Relaxed structures from a DFT study of an adlayer of NH2 on Ru(10-11)

They can include metastable forms and reference structures, such as a clean host or a free molecule. Learned potentials proposed many of the starting structures, and made any amorphous part.

A slab (H2NRu56), relaxed in rev-vdW-DF2 with the first 28 atoms held:
59
Lattice="9.7555 0 0 -4.8777 9.4871 0 0 0 22.5" pbc="T T F"
Ru 3.493 0 6
Ru 8.371 1.355 6
Ru 3.493 2.711 6
Ru -1.385 4.066 6
Ru 3.493 5.421 6
Ru -1.385 6.777 6
Ru 3.493 8.132 6
Ru 0.866 0 6.343
Ru 5.743 1.355 6.343
Ru 0.866 2.711 6.343
Ru 5.744 4.066 6.343
Ru 0.866 5.421 6.343
Ru 5.744 6.777 6.343
Ru 0.866 8.132 6.343
Ru 7.241 0 8.058
Ru 2.363 1.355 8.058
Ru 7.241 2.711 8.058
Ru 2.363 4.066 8.058
Ru -2.515 5.421 8.058
Ru 2.363 6.777 8.058
Ru -2.515 8.132 8.058
Ru 4.614 0 8.401
Ru -0.264 1.355 8.401
Ru 4.614 2.711 8.401
Ru -0.264 4.066 8.401
Ru 4.614 5.421 8.401
Ru -0.264 6.777 8.401
Ru 4.614 8.132 8.401
Ru 6.103 4.074 10.148
Ru 1.224 0.011 10.152
Ru 6.107 1.367 10.153
Ru 1.236 2.718 10.164
Ru 1.237 5.432 10.164
Ru 6.107 6.782 10.154
Ru 1.225 8.136 10.15
Ru 8.354 0 10.486
Ru 3.476 1.364 10.485
Ru -1.395 2.712 10.478
Ru 3.474 4.07 10.489
Ru -1.395 5.432 10.476
Ru 3.477 6.78 10.485
Ru -1.402 8.145 10.486
Ru 5.019 0.014 12.143
Ru 0.138 1.364 12.14
Ru 5.033 2.711 12.137
Ru 0.097 4.074 12.123
Ru 5.032 5.432 12.136
Ru 0.137 6.781 12.139
Ru 5.017 8.133 12.144
Ru 2.345 0.012 12.426
Ru 7.235 1.362 12.431
Ru 7.225 4.073 12.425
Ru -2.521 6.785 12.432
Ru 2.346 8.133 12.423
Ru 2.359 2.677 12.508
Ru 2.357 5.474 12.513
N 2.566 4.072 14.047
H 3.476 4.069 14.516
H 1.819 4.074 14.748

A slab (H2NRu56), relaxed in rev-vdW-DF2 with the first 28 atoms held:
59
Lattice="9.7555 0 0 -4.8777 9.4871 0 0 0 22.5" pbc="T T F"
Ru 3.493 0 6
Ru 8.371 1.355 6
Ru 3.493 2.711 6
Ru -1.385 4.066 6
Ru 3.493 5.421 6
Ru -1.385 6.777 6
Ru 3.493 8.132 6
Ru 0.866 0 6.343
Ru 5.743 1.355 6.343
Ru 0.866 2.711 6.343
Ru 5.744 4.066 6.343
Ru 0.866 5.421 6.343
Ru 5.744 6.777 6.343
Ru 0.866 8.132 6.343
Ru 7.241 0 8.058
Ru 2.363 1.355 8.058
Ru 7.241 2.711 8.058
Ru 2.363 4.066 8.058
Ru -2.515 5.421 8.058
Ru 2.363 6.777 8.058
Ru -2.515 8.132 8.058
Ru 4.614 0 8.401
Ru -0.264 1.355 8.401
Ru 4.614 2.711 8.401
Ru -0.264 4.066 8.401
Ru 4.614 5.421 8.401
Ru -0.264 6.777 8.401
Ru 4.614 8.132 8.401
Ru 1.212 5.431 10.105
Ru 1.22 0.009 10.152
Ru 6.097 1.364 10.153
Ru 1.227 2.732 10.15
Ru 6.105 4.082 10.156
Ru 6.104 6.776 10.154
Ru 1.228 8.128 10.15
Ru 8.354 0.005 10.485
Ru 3.474 1.361 10.483
Ru 8.347 2.72 10.483
Ru 3.475 4.084 10.497
Ru -1.399 5.427 10.486
Ru 3.477 6.771 10.502
Ru -1.411 8.137 10.484
Ru 5.008 0.001 12.142
Ru 0.125 1.368 12.141
Ru 5.023 2.702 12.135
Ru 0.169 4.082 12.146
Ru 0.165 6.775 12.144
Ru 5.025 8.151 12.138
Ru 4.99 5.425 12.223
Ru 2.344 0.011 12.424
Ru 7.221 1.361 12.425
Ru 2.343 2.685 12.424
Ru 7.251 4.07 12.431
Ru -2.51 6.782 12.428
Ru 2.341 8.17 12.426
Ru 2.341 5.432 12.553
N 3.863 5.434 13.974
H 3.94 4.598 14.559
H 3.94 6.272 14.556

A slab (H2NRu56), relaxed in rev-vdW-DF2 with the first 28 atoms held:
59
Lattice="9.7555 0 0 -4.8777 9.4871 0 0 0 22.5" pbc="T T F"
Ru 3.493 0 6
Ru 8.371 1.355 6
Ru 3.493 2.711 6
Ru -1.385 4.066 6
Ru 3.493 5.421 6
Ru -1.385 6.777 6
Ru 3.493 8.132 6
Ru 0.866 0 6.343
Ru 5.743 1.355 6.343
Ru 0.866 2.711 6.343
Ru 5.744 4.066 6.343
Ru 0.866 5.421 6.343
Ru 5.744 6.777 6.343
Ru 0.866 8.132 6.343
Ru 7.241 0 8.058
Ru 2.363 1.355 8.058
Ru 7.241 2.711 8.058
Ru 2.363 4.066 8.058
Ru -2.515 5.421 8.058
Ru 2.363 6.777 8.058
Ru -2.515 8.132 8.058
Ru 4.614 0 8.401
Ru -0.264 1.355 8.401
Ru 4.614 2.711 8.401
Ru -0.264 4.066 8.401
Ru 4.614 5.421 8.401
Ru -0.264 6.777 8.401
Ru 4.614 8.132 8.401
Ru 6.095 1.366 10.15
Ru 6.101 4.076 10.148
Ru 6.1 6.782 10.146
Ru 1.229 8.143 10.149
Ru 1.219 0.005 10.153
Ru 1.217 2.715 10.15
Ru 1.232 5.431 10.169
Ru 8.347 0.007 10.491
Ru 3.474 1.366 10.486
Ru -1.387 2.724 10.498
Ru 3.468 4.074 10.488
Ru -1.381 5.41 10.49
Ru 3.476 6.792 10.479
Ru -1.407 8.143 10.475
Ru 5.008 0.011 12.147
Ru 5.016 2.721 12.145
Ru 4.989 5.434 12.143
Ru 0.108 6.825 12.117
Ru 5.01 8.133 12.147
Ru 0.12 1.337 12.151
Ru 0.136 4.087 12.208
Ru 7.213 1.361 12.427
Ru 2.378 2.64 12.405
Ru 7.201 4.08 12.424
Ru -2.541 6.773 12.42
Ru 2.34 8.148 12.428
Ru -2.535 9.476 12.428
Ru 2.357 5.413 12.499
N 1.095 4.651 13.985
H 1.438 3.909 14.606
H 0.589 5.332 14.561

A slab (H8N4Ru56), relaxed in rev-vdW-DF2 with the first 28 atoms held:
68
Lattice="9.7555 0 0 -4.8777 9.4871 0 0 0 22.5" pbc="T T F"
Ru 3.493 0 6
Ru 8.371 1.355 6
Ru 3.493 2.711 6
Ru -1.385 4.066 6
Ru 3.493 5.421 6
Ru -1.385 6.777 6
Ru 3.493 8.132 6
Ru 0.866 0 6.343
Ru 5.743 1.355 6.343
Ru 0.866 2.711 6.343
Ru 5.744 4.066 6.343
Ru 0.866 5.421 6.343
Ru 5.744 6.777 6.343
Ru 0.866 8.132 6.343
Ru 7.241 0 8.058
Ru 2.363 1.355 8.058
Ru 7.241 2.711 8.058
Ru 2.363 4.066 8.058
Ru -2.515 5.421 8.058
Ru 2.363 6.777 8.058
Ru -2.515 8.132 8.058
Ru 4.614 0 8.401
Ru -0.264 1.355 8.401
Ru 4.614 2.711 8.401
Ru -0.264 4.066 8.401
Ru 4.614 5.421 8.401
Ru -0.264 6.777 8.401
Ru 4.614 8.132 8.401
Ru 6.114 1.365 10.141
Ru 6.088 4.078 10.1
Ru 1.212 8.134 10.099
Ru 1.238 0.007 10.166
Ru 1.238 2.715 10.166
Ru 1.241 5.438 10.154
Ru 6.12 6.775 10.156
Ru 3.475 1.363 10.466
Ru -1.391 2.727 10.481
Ru 3.479 4.071 10.489
Ru -1.395 5.427 10.487
Ru 3.48 6.782 10.485
Ru -1.397 8.139 10.49
Ru 3.487 9.484 10.481
Ru 5.065 0.014 12.124
Ru 0.151 1.358 12.127
Ru 5.072 2.709 12.129
Ru 5.084 5.412 12.123
Ru 0.209 6.797 12.127
Ru 0.075 4.08 12.161
Ru 4.956 8.127 12.16
Ru 7.237 1.36 12.412
Ru 2.384 0.05 12.497
Ru 2.388 2.668 12.491
Ru 7.236 4.074 12.547
Ru 2.385 5.413 12.487
Ru -2.489 6.793 12.486
Ru 2.36 8.143 12.544
N -0.981 4.079 13.964
N 3.898 8.125 13.962
N 2.572 4.044 14.055
N -2.306 8.159 14.058
H -0.922 3.238 14.544
H 3.48 4.016 14.527
H -0.932 4.921 14.543
H 3.947 7.281 14.539
H -1.399 8.185 14.53
H 3.956 8.964 14.543
H 1.813 4.038 14.74
H -3.067 8.166 14.742

A slab (H8N4Ru56), relaxed in rev-vdW-DF2 with the first 28 atoms held:
68
Lattice="9.7555 0 0 -4.8777 9.4871 0 0 0 22.5" pbc="T T F"
Ru 3.493 0 6
Ru 8.371 1.355 6
Ru 3.493 2.711 6
Ru -1.385 4.066 6
Ru 3.493 5.421 6
Ru -1.385 6.777 6
Ru 3.493 8.132 6
Ru 0.866 0 6.343
Ru 5.743 1.355 6.343
Ru 0.866 2.711 6.343
Ru 5.744 4.066 6.343
Ru 0.866 5.421 6.343
Ru 5.744 6.777 6.343
Ru 0.866 8.132 6.343
Ru 7.241 0 8.058
Ru 2.363 1.355 8.058
Ru 7.241 2.711 8.058
Ru 2.363 4.066 8.058
Ru -2.515 5.421 8.058
Ru 2.363 6.777 8.058
Ru -2.515 8.132 8.058
Ru 4.614 0 8.401
Ru -0.264 1.355 8.401
Ru 4.614 2.711 8.401
Ru -0.264 4.066 8.401
Ru 4.614 5.421 8.401
Ru -0.264 6.777 8.401
Ru 4.614 8.132 8.401
Ru 6.116 1.369 10.14
Ru 6.097 4.081 10.098
Ru 6.118 6.763 10.143
Ru 1.231 8.133 10.148
Ru 1.242 0.013 10.161
Ru 1.237 2.719 10.161
Ru 1.256 5.425 10.182
Ru 8.365 -0.001 10.466
Ru 3.484 1.367 10.466
Ru -1.394 2.725 10.48
Ru 3.48 4.069 10.49
Ru -1.383 5.419 10.482
Ru 3.478 6.777 10.479
Ru -1.396 8.139 10.48
Ru 5.037 0.018 12.121
Ru 0.139 1.338 12.123
Ru 5.079 2.718 12.127
Ru 5.083 5.425 12.127
Ru 0.137 6.79 12.109
Ru 5.013 8.137 12.1
Ru 0.086 4.077 12.16
Ru 7.24 1.334 12.411
Ru 2.374 0.067 12.501
Ru 2.393 2.663 12.481
Ru 7.242 4.069 12.547
Ru -2.511 6.782 12.496
Ru 2.378 8.184 12.486
Ru 2.394 5.428 12.605
N -0.971 4.055 13.963
N -2.27 8.168 14.047
N 2.569 3.935 14.085
N 2.643 6.915 14.087
H -0.922 3.208 14.536
H 3.567 6.917 14.529
H -1.349 8.196 14.492
H 3.47 3.929 14.571
H -0.935 4.892 14.551
H 1.805 3.919 14.766
H 1.919 6.935 14.809
H -3.005 8.188 14.758

A slab (H8N4Ru56), relaxed in rev-vdW-DF2 with the first 28 atoms held:
68
Lattice="9.7555 0 0 -4.8777 9.4871 0 0 0 22.5" pbc="T T F"
Ru 3.493 0 6
Ru 8.371 1.355 6
Ru 3.493 2.711 6
Ru -1.385 4.066 6
Ru 3.493 5.421 6
Ru -1.385 6.777 6
Ru 3.493 8.132 6
Ru 0.866 0 6.343
Ru 5.743 1.355 6.343
Ru 0.866 2.711 6.343
Ru 5.744 4.066 6.343
Ru 0.866 5.421 6.343
Ru 5.744 6.777 6.343
Ru 0.866 8.132 6.343
Ru 7.241 0 8.058
Ru 2.363 1.355 8.058
Ru 7.241 2.711 8.058
Ru 2.363 4.066 8.058
Ru -2.515 5.421 8.058
Ru 2.363 6.777 8.058
Ru -2.515 8.132 8.058
Ru 4.614 0 8.401
Ru -0.264 1.355 8.401
Ru 4.614 2.711 8.401
Ru -0.264 4.066 8.401
Ru 4.614 5.421 8.401
Ru -0.264 6.777 8.401
Ru 4.614 8.132 8.401
Ru 6.122 1.375 10.147
Ru 6.093 4.073 10.097
Ru 6.123 6.772 10.145
Ru 1.235 0.014 10.159
Ru 1.245 2.716 10.166
Ru 1.244 5.429 10.162
Ru 1.235 8.129 10.155
Ru 8.358 0.008 10.478
Ru 3.486 1.367 10.461
Ru -1.395 2.722 10.485
Ru 3.48 4.073 10.489
Ru -1.391 5.421 10.489
Ru 3.484 6.779 10.461
Ru -1.396 8.134 10.478
Ru 5 0.025 12.102
Ru 0.16 1.348 12.121
Ru 5.082 2.714 12.123
Ru 5.08 5.433 12.119
Ru 0.162 6.794 12.124
Ru 5.005 8.118 12.104
Ru 0.087 4.071 12.16
Ru 2.367 0.064 12.504
Ru 7.246 1.364 12.494
Ru 2.398 2.666 12.498
Ru 7.24 4.074 12.537
Ru 2.394 5.472 12.498
Ru -2.507 6.782 12.49
Ru 2.37 8.082 12.492
N -0.972 4.059 13.957
N 2.596 4.07 14.031
N -2.259 8.159 14.046
N 2.603 9.467 14.043
H -0.925 3.212 14.529
H 3.505 4.07 14.501
H -0.924 4.895 14.545
H -1.334 8.177 14.484
H 3.525 9.448 14.487
H 1.839 4.07 14.719
H -2.989 8.162 14.762
H 1.869 9.465 14.755

A slab (H8N4Ru56), relaxed in rev-vdW-DF2 with the first 28 atoms held:
68
Lattice="9.7555 0 0 -4.8777 9.4871 0 0 0 22.5" pbc="T T F"
Ru 3.493 0 6
Ru 8.371 1.355 6
Ru 3.493 2.711 6
Ru -1.385 4.066 6
Ru 3.493 5.421 6
Ru -1.385 6.777 6
Ru 3.493 8.132 6
Ru 0.866 0 6.343
Ru 5.743 1.355 6.343
Ru 0.866 2.711 6.343
Ru 5.744 4.066 6.343
Ru 0.866 5.421 6.343
Ru 5.744 6.777 6.343
Ru 0.866 8.132 6.343
Ru 7.241 0 8.058
Ru 2.363 1.355 8.058
Ru 7.241 2.711 8.058
Ru 2.363 4.066 8.058
Ru -2.515 5.421 8.058
Ru 2.363 6.777 8.058
Ru -2.515 8.132 8.058
Ru 4.614 0 8.401
Ru -0.264 1.355 8.401
Ru 4.614 2.711 8.401
Ru -0.264 4.066 8.401
Ru 4.614 5.421 8.401
Ru -0.264 6.777 8.401
Ru 4.614 8.132 8.401
Ru 6.11 1.368 10.137
Ru 6.095 4.071 10.098
Ru 1.234 5.431 10.146
Ru 6.11 6.78 10.145
Ru 1.215 8.135 10.098
Ru 1.235 0.002 10.155
Ru 1.252 2.723 10.188
Ru 3.464 1.358 10.48
Ru -1.378 2.724 10.474
Ru 3.48 4.075 10.49
Ru -1.397 5.428 10.481
Ru 3.472 6.783 10.498
Ru -1.393 8.146 10.475
Ru 3.488 9.475 10.494
Ru 0.133 1.363 12.112
Ru 5.075 2.718 12.127
Ru 5.08 5.409 12.123
Ru 0.191 6.803 12.126
Ru 0.19 9.486 12.122
Ru 0.069 4.073 12.159
Ru 4.994 8.133 12.205
Ru 7.23 1.361 12.409
Ru -2.502 6.816 12.413
Ru 2.384 5.411 12.467
Ru 2.362 8.146 12.539
Ru -2.478 9.439 12.478
Ru 2.403 2.72 12.616
Ru 7.236 4.078 12.559
N -0.98 4.099 13.969
N 3.88 8.123 13.966
N 2.647 1.214 14.082
N 2.553 4.193 14.121
H 3.571 1.203 14.525
H -0.926 4.947 14.539
H 3.953 7.279 14.537
H -0.927 3.265 14.559
H 3.449 4.177 14.615
H 3.945 8.957 14.554
H 1.921 1.196 14.804
H 1.782 4.205 14.794

A slab (H14N7Ru56), relaxed in rev-vdW-DF2 with the first 28 atoms held:
77
Lattice="9.7555 0 0 -4.8777 9.4871 0 0 0 22.5" pbc="T T F"
Ru 3.493 0 6
Ru 8.371 1.355 6
Ru 3.493 2.711 6
Ru -1.385 4.066 6
Ru 3.493 5.421 6
Ru -1.385 6.777 6
Ru 3.493 8.132 6
Ru 0.866 0 6.343
Ru 5.743 1.355 6.343
Ru 0.866 2.711 6.343
Ru 5.744 4.066 6.343
Ru 0.866 5.421 6.343
Ru 5.744 6.777 6.343
Ru 0.866 8.132 6.343
Ru 7.241 0 8.058
Ru 2.363 1.355 8.058
Ru 7.241 2.711 8.058
Ru 2.363 4.066 8.058
Ru -2.515 5.421 8.058
Ru 2.363 6.777 8.058
Ru -2.515 8.132 8.058
Ru 4.614 0 8.401
Ru -0.264 1.355 8.401
Ru 4.614 2.711 8.401
Ru -0.264 4.066 8.401
Ru 4.614 5.421 8.401
Ru -0.264 6.777 8.401
Ru 4.614 8.132 8.401
Ru 1.235 0.012 10.124
Ru 1.223 2.719 10.123
Ru 6.108 4.074 10.129
Ru 1.22 5.424 10.138
Ru 6.095 6.783 10.113
Ru 6.117 1.361 10.178
Ru 1.244 8.143 10.178
Ru 3.498 1.363 10.459
Ru -1.394 2.726 10.489
Ru 3.472 4.07 10.478
Ru -1.382 5.407 10.491
Ru 3.484 6.794 10.483
Ru -1.391 8.12 10.482
Ru 3.491 9.478 10.476
Ru 5.007 0.005 12.121
Ru 0.164 1.342 12.1
Ru 4.934 2.705 12.142
Ru 5.052 5.411 12.088
Ru 0.065 6.782 12.143
Ru 0.175 4.052 12.167
Ru 5.058 8.125 12.166
Ru 2.387 0.07 12.381
Ru 7.23 4.081 12.442
Ru 2.432 5.494 12.408
Ru 7.282 1.403 12.6
Ru 2.368 2.75 12.618
Ru -2.497 6.824 12.602
Ru 2.376 8.123 12.61
N 3.977 2.714 13.985
N 0.972 3.498 14.023
N -0.903 6.725 13.983
N 5.863 7.561 14.014
N 7.621 0.019 14.095
N 7.323 2.882 14.108
N 2.411 6.647 14.132
H -0.874 5.856 14.524
H 3.7 9.483 14.466
H 4.035 1.868 14.56
H 0.536 2.76 14.587
H 4.043 3.556 14.565
H 1.347 4.221 14.646
H 5.42 6.828 14.58
H -0.845 7.544 14.597
H -3.542 8.296 14.639
H 6.512 2.873 14.732
H 8.185 2.895 14.66
H 1.579 6.672 14.73
H 3.251 6.726 14.712
H 6.949 0.034 14.87

A slab (H14N7Ru56), relaxed in rev-vdW-DF2 with the first 28 atoms held:
77
Lattice="9.7555 0 0 -4.8777 9.4871 0 0 0 22.5" pbc="T T F"
Ru 3.493 0 6
Ru 8.371 1.355 6
Ru 3.493 2.711 6
Ru -1.385 4.066 6
Ru 3.493 5.421 6
Ru -1.385 6.777 6
Ru 3.493 8.132 6
Ru 0.866 0 6.343
Ru 5.743 1.355 6.343
Ru 0.866 2.711 6.343
Ru 5.744 4.066 6.343
Ru 0.866 5.421 6.343
Ru 5.744 6.777 6.343
Ru 0.866 8.132 6.343
Ru 7.241 0 8.058
Ru 2.363 1.355 8.058
Ru 7.241 2.711 8.058
Ru 2.363 4.066 8.058
Ru -2.515 5.421 8.058
Ru 2.363 6.777 8.058
Ru -2.515 8.132 8.058
Ru 4.614 0 8.401
Ru -0.264 1.355 8.401
Ru 4.614 2.711 8.401
Ru -0.264 4.066 8.401
Ru 4.614 5.421 8.401
Ru -0.264 6.777 8.401
Ru 4.614 8.132 8.401
Ru 1.246 0.01 10.146
Ru 1.224 2.716 10.134
Ru 6.107 4.072 10.131
Ru 1.224 5.429 10.133
Ru 6.092 6.78 10.084
Ru 6.12 1.359 10.177
Ru 1.246 8.145 10.178
Ru 8.362 0.015 10.473
Ru 3.484 1.368 10.469
Ru -1.363 2.709 10.513
Ru 3.47 4.078 10.471
Ru -1.377 5.408 10.491
Ru 3.475 6.782 10.46
Ru -1.384 8.105 10.476
Ru 4.98 0.002 12.112
Ru 4.944 2.711 12.128
Ru 5.075 5.44 12.101
Ru 5.054 8.09 12.087
Ru 0.183 1.308 12.173
Ru 0.177 4.075 12.161
Ru 0.071 6.795 12.159
Ru 7.235 4.088 12.443
Ru 2.439 5.506 12.398
Ru 2.388 0.008 12.463
Ru -2.519 6.766 12.527
Ru 7.249 1.388 12.6
Ru 2.397 2.831 12.598
Ru 2.403 8.134 12.606
N 1.064 0.554 13.998
N 3.997 2.721 13.976
N 0.997 3.59 14.015
N -0.987 6.754 13.966
N 7.514 0.027 14.12
N 7.34 2.879 14.094
N 2.472 6.648 14.12
H 4.059 1.861 14.531
H -0.957 5.901 14.532
H -4.162 9.218 14.505
H 8.435 0.08 14.568
H 0.501 2.904 14.595
H 8.213 2.872 14.629
H 4.097 3.551 14.568
H 1.346 4.347 14.611
H 3.349 6.683 14.648
H -0.964 7.592 14.553
H 1.463 1.214 14.675
H 6.543 2.878 14.737
H 6.787 0.016 14.843
H 1.67 6.698 14.756

A slab (H14N7Ru56), relaxed in rev-vdW-DF2 with the first 28 atoms held:
77
Lattice="9.7555 0 0 -4.8777 9.4871 0 0 0 22.5" pbc="T T F"
Ru 3.493 0 6
Ru 8.371 1.355 6
Ru 3.493 2.711 6
Ru -1.385 4.066 6
Ru 3.493 5.421 6
Ru -1.385 6.777 6
Ru 3.493 8.132 6
Ru 0.866 0 6.343
Ru 5.743 1.355 6.343
Ru 0.866 2.711 6.343
Ru 5.744 4.066 6.343
Ru 0.866 5.421 6.343
Ru 5.744 6.777 6.343
Ru 0.866 8.132 6.343
Ru 7.241 0 8.058
Ru 2.363 1.355 8.058
Ru 7.241 2.711 8.058
Ru 2.363 4.066 8.058
Ru -2.515 5.421 8.058
Ru 2.363 6.777 8.058
Ru -2.515 8.132 8.058
Ru 4.614 0 8.401
Ru -0.264 1.355 8.401
Ru 4.614 2.711 8.401
Ru -0.264 4.066 8.401
Ru 4.614 5.421 8.401
Ru -0.264 6.777 8.401
Ru 4.614 8.132 8.401
Ru 6.109 1.363 10.127
Ru 6.1 4.073 10.12
Ru 1.226 5.429 10.13
Ru 6.104 6.778 10.13
Ru 1.222 8.136 10.121
Ru 1.243 0.007 10.175
Ru 1.244 2.714 10.173
Ru 3.519 1.359 10.5
Ru -1.392 2.723 10.462
Ru 3.484 4.059 10.494
Ru -1.405 5.429 10.473
Ru 3.47 6.777 10.475
Ru -1.395 8.151 10.494
Ru 3.485 9.484 10.465
Ru 0.153 1.358 12.11
Ru 0.063 4.077 12.137
Ru 5.04 5.447 12.098
Ru 0.167 6.76 12.096
Ru 4.945 8.129 12.136
Ru 5.054 2.746 12.17
Ru 0.172 9.463 12.17
Ru 7.31 1.362 12.361
Ru 2.376 5.422 12.441
Ru -2.501 6.783 12.442
Ru 2.373 2.748 12.61
Ru 7.25 4.05 12.61
Ru 2.378 8.167 12.605
Ru -2.505 9.456 12.612
N 5.862 3.295 14.025
N -0.901 4.12 13.978
N 3.978 8.086 13.977
N 0.981 8.905 14.024
N 2.738 1.359 14.092
N 2.444 4.218 14.116
N -2.436 7.985 14.118
H 3.696 1.362 14.46
H -0.855 4.98 14.531
H 4.021 7.226 14.532
H -0.828 3.293 14.579
H 5.421 4.023 14.599
H 0.542 8.171 14.593
H 4.053 8.913 14.578
H 6.234 0.134 14.658
H 6.24 2.576 14.656
H 1.631 4.237 14.737
H 3.302 4.161 14.673
H -3.248 7.968 14.74
H -1.577 8.041 14.673
H 2.068 1.36 14.867

A slab (H14N7Ru56), relaxed in rev-vdW-DF2 with the first 28 atoms held:
77
Lattice="9.7555 0 0 -4.8777 9.4871 0 0 0 22.5" pbc="T T F"
Ru 3.493 0 6
Ru 8.371 1.355 6
Ru 3.493 2.711 6
Ru -1.385 4.066 6
Ru 3.493 5.421 6
Ru -1.385 6.777 6
Ru 3.493 8.132 6
Ru 0.866 0 6.343
Ru 5.743 1.355 6.343
Ru 0.866 2.711 6.343
Ru 5.744 4.066 6.343
Ru 0.866 5.421 6.343
Ru 5.744 6.777 6.343
Ru 0.866 8.132 6.343
Ru 7.241 0 8.058
Ru 2.363 1.355 8.058
Ru 7.241 2.711 8.058
Ru 2.363 4.066 8.058
Ru -2.515 5.421 8.058
Ru 2.363 6.777 8.058
Ru -2.515 8.132 8.058
Ru 4.614 0 8.401
Ru -0.264 1.355 8.401
Ru 4.614 2.711 8.401
Ru -0.264 4.066 8.401
Ru 4.614 5.421 8.401
Ru -0.264 6.777 8.401
Ru 4.614 8.132 8.401
Ru 1.244 0.001 10.149
Ru 1.227 2.72 10.121
Ru 6.106 4.071 10.136
Ru 1.226 5.426 10.134
Ru 6.092 6.781 10.092
Ru 6.12 1.359 10.177
Ru 1.247 8.143 10.18
Ru 3.49 1.376 10.475
Ru -1.389 2.734 10.475
Ru 3.473 4.076 10.479
Ru -1.376 5.416 10.487
Ru 3.498 6.8 10.495
Ru -1.389 8.119 10.482
Ru 3.486 9.478 10.471
Ru 4.985 0.007 12.116
Ru 0.143 1.363 12.075
Ru 4.942 2.708 12.143
Ru 5.065 5.428 12.109
Ru 0.182 4.06 12.166
Ru 0.086 6.788 12.152
Ru 5.07 8.15 12.186
Ru 7.24 4.074 12.442
Ru 2.433 5.485 12.405
Ru -2.477 6.702 12.488
Ru -2.495 9.473 12.463
Ru 7.274 1.374 12.597
Ru 2.378 2.765 12.607
Ru 2.383 8.124 12.608
N 3.981 2.727 13.984
N 0.971 3.491 14.02
N -0.972 6.764 13.965
N -3.769 8.805 13.996
N 7.481 0.009 14.129
N 7.337 2.871 14.092
N 2.486 6.638 14.12
H -0.9 5.923 14.546
H -0.919 7.616 14.531
H 0.683 0.058 14.566
H 4.029 1.881 14.558
H 0.519 2.769 14.592
H 8.206 2.899 14.633
H 4.051 3.571 14.562
H 1.345 4.218 14.64
H 3.367 6.692 14.638
H -3.437 8.06 14.618
H 3.511 9.45 14.605
H 6.534 2.859 14.728
H 6.737 0.021 14.834
H 1.691 6.681 14.766

A slab (H18N9Ru56), relaxed in rev-vdW-DF2 with the first 28 atoms held:
83
Lattice="9.7555 0 0 -4.8777 9.4871 0 0 0 22.5" pbc="T T F"
Ru 3.493 0 6
Ru 8.371 1.355 6
Ru 3.493 2.711 6
Ru -1.385 4.066 6
Ru 3.493 5.421 6
Ru -1.385 6.777 6
Ru 3.493 8.132 6
Ru 0.866 0 6.343
Ru 5.743 1.355 6.343
Ru 0.866 2.711 6.343
Ru 5.744 4.066 6.343
Ru 0.866 5.421 6.343
Ru 5.744 6.777 6.343
Ru 0.866 8.132 6.343
Ru 7.241 0 8.058
Ru 2.363 1.355 8.058
Ru 7.241 2.711 8.058
Ru 2.363 4.066 8.058
Ru -2.515 5.421 8.058
Ru 2.363 6.777 8.058
Ru -2.515 8.132 8.058
Ru 4.614 0 8.401
Ru -0.264 1.355 8.401
Ru 4.614 2.711 8.401
Ru -0.264 4.066 8.401
Ru 4.614 5.421 8.401
Ru -0.264 6.777 8.401
Ru 4.614 8.132 8.401
Ru 1.247 0.011 10.125
Ru 1.221 2.705 10.125
Ru 6.087 4.064 10.125
Ru 1.211 5.437 10.123
Ru 6.1 6.791 10.108
Ru 6.107 1.353 10.188
Ru 1.23 8.146 10.189
Ru 8.356 0.014 10.473
Ru 3.479 1.377 10.488
Ru -1.371 2.699 10.496
Ru 3.48 4.101 10.483
Ru -1.395 5.401 10.485
Ru 3.478 6.779 10.454
Ru -1.39 8.117 10.488
Ru 4.96 -0.001 12.141
Ru 4.941 2.721 12.135
Ru 0.171 4.059 12.13
Ru 5.053 5.452 12.129
Ru 0.06 6.781 12.142
Ru 5.058 8.131 12.067
Ru 0.203 1.317 12.166
Ru 7.278 4.015 12.383
Ru 2.407 5.504 12.375
Ru 2.389 0.02 12.608
Ru 7.262 1.393 12.597
Ru 2.39 2.847 12.61
Ru -2.503 6.705 12.605
Ru 2.416 8.12 12.596
N 0.936 0.594 14.028
N 3.997 3.033 13.979
N 0.964 3.603 14.008
N 5.81 6.014 14.007
N -0.905 6.469 13.978
N -0.884 9.486 13.976
N 7.412 0.02 14.12
N 7.3 2.884 14.113
N 2.437 6.626 14.112
H 4.054 3.998 14.321
H -0.862 5.502 14.315
H -4.369 9.292 14.528
H 8.294 0.08 14.64
H 4.076 0.821 14.574
H 0.456 2.93 14.592
H 1.311 4.37 14.594
H 6.177 5.288 14.634
H 5.354 6.741 14.57
H -0.796 8.668 14.579
H 1.331 1.239 14.724
H 6.481 2.844 14.729
H 8.153 2.839 14.68
H 3.29 6.631 14.679
H 1.619 6.683 14.729
H 6.632 0.005 14.787
H 4.035 2.412 14.797
H -0.898 7.082 14.802
